Relaxed crystal structures

MgB3O3(OH)5·5H2O (P-1), relaxed in r2SCAN+rVV10:
{"group": "P-1", "cell": {"a": 6.376, "b": 8.246, "c": 10.443, "alpha": 105.75, "beta": 99.14, "gamma": 109.24}, "sites": [["Mg", "2i", 0.1958, 0.3463, 0.2689], ["H", "2i", 0.0419, 0.7226, 0.19], ["H", "2i", 0.0292, 0.297, 0.4659], ["H", "2i", 0.0819, 1.0179, 0.8743], ["H", "2i", 0.1364, 0.5468, 0.7599], ["H", "2i", 0.1737, 0.2508, 0.7664], ["H", "2i", 0.146, 0.9044, 0.4017], ["H", "2i", 0.1947, 0.0271, 0.1647], ["H", "2i", 0.1824, 0.7269, -0.0005], ["H", "2i", 0.2294, 0.2285, 0.4788], ["H", "2i", 0.2441, 0.5227, 0.0819], ["H", "2i", 0.2898, 0.3373, 0.0295], ["H", "2i", 0.3177, 0.6883, 0.4536], ["H", "2i", 0.377, 0.5336, 0.616], ["H", "2i", 0.4239, 0.7055, 0.3281], ["H", "2i", 0.4054, 0.1216, 1.028], ["B", "2i", 0.3064, 0.9833, 0.6027], ["B", "2i", 0.3522, 0.7678, 0.7265], ["B", "2i", 0.4957, 0.8835, 0.1456], ["O", "2i", 0.0492, 0.2897, 0.7427], ["O", "2i", 0.0743, 0.0721, 0.1826], ["O", "2i", 0.1431, 0.6681, 0.7641], ["O", "2i", 0.1937, 0.3327, 0.4697], ["O", "2i", 0.213, 0.3999, 0.0875], ["O", "2i", 0.2434, 0.0151, 0.4826], ["O", "2i", 0.2573, 0.7417, 0.0927], ["O", "2i", 0.2659, 0.8091, 0.6001], ["O", "2i", 0.3331, 0.6186, 0.3661], ["O", "2i", 0.3614, 0.1553, 0.9468], ["O", "2i", 0.4064, 0.1318, 0.7218], ["O", "2i", 0.4755, 0.6493, 0.6907], ["O", "2i", 0.4901, 0.0636, 0.1655]]}

Zn3(AsO4)2·4H2O (P-1), relaxed in r2SCAN+rVV10:
{"group": "P-1", "cell": {"a": 5.341, "b": 5.899, "c": 7.576, "alpha": 93, "beta": 94.32, "gamma": 91.28}, "sites": [["Zn", "1a", 0, 0, 0], ["Zn", "2i", 0.3176, 0.2393, 0.3982], ["H", "2i", 0.2497, 0.3945, 0.0306], ["H", "2i", 0.244, 0.763, 0.7726], ["H", "2i", 0.2716, 0.3006, 0.8327], ["H", "2i", 0.3963, 0.7678, 0.9595], ["As", "2i", 0.1624, 0.7376, 0.3681], ["O", "2i", 0.145, 0.3127, 0.6088], ["O", "2i", 0.1898, 0.973, 0.2471], ["O", "2i", 0.2257, 0.7553, 0.901], ["O", "2i", 0.285, 0.5138, 0.2615], ["O", "2i", 0.2806, 0.2575, 0.9571], ["O", "2i", 0.3232, 0.8082, 0.5645]]}

Sr2(NO3)(OH)3 (P-62m), relaxed in r2SCAN+rVV10:
{"group": "P-62m", "cell": {"a": 6.556, "c": 3.534}, "sites": [["Sr", "2c", "1/3", "2/3", 0], ["N", "1a", 0, 0, 0], ["H", "3g", 0.3063, 0, 0.5], ["O", "3f", 0.809, 0, 0], ["O", "3g", 0.4534, 0, 0.5]]}

CaH4As2O8 (P-1), relaxed in r2SCAN:
{"group": "P-1", "cell": {"a": 5.723, "b": 7.679, "c": 8.548, "alpha": 110.28, "beta": 109.76, "gamma": 92.69}, "sites": [["Ca", "2i", 0.1866, 0.8116, 0.4163], ["H", "1a", 0, 0, 0], ["H", "1h", 0.5, 0.5, 0.5], ["H", "2i", 0.14, 0.6054, 0.7612], ["H", "2i", 0.2239, 0.4841, 0.0083], ["H", "2i", 0.4226, 0.1765, 0.0688], ["As", "2i", 0.1704, 0.2325, 0.3135], ["As", "2i", 0.4852, 0.2391, 0.8426], ["O", "2i", 0.0249, 0.0922, 0.3758], ["O", "2i", 0.0328, 0.4331, 0.3285], ["O", "2i", 0.161, 0.136, 0.1013], ["O", "2i", 0.2203, 0.3251, 0.813], ["O", "2i", 0.2613, 0.5986, 0.1205], ["O", "2i", 0.4238, 0.7908, 0.9541], ["O", "2i", 0.4714, 0.3324, 0.4565], ["O", "2i", 0.497, 0.9404, 0.3268]]}
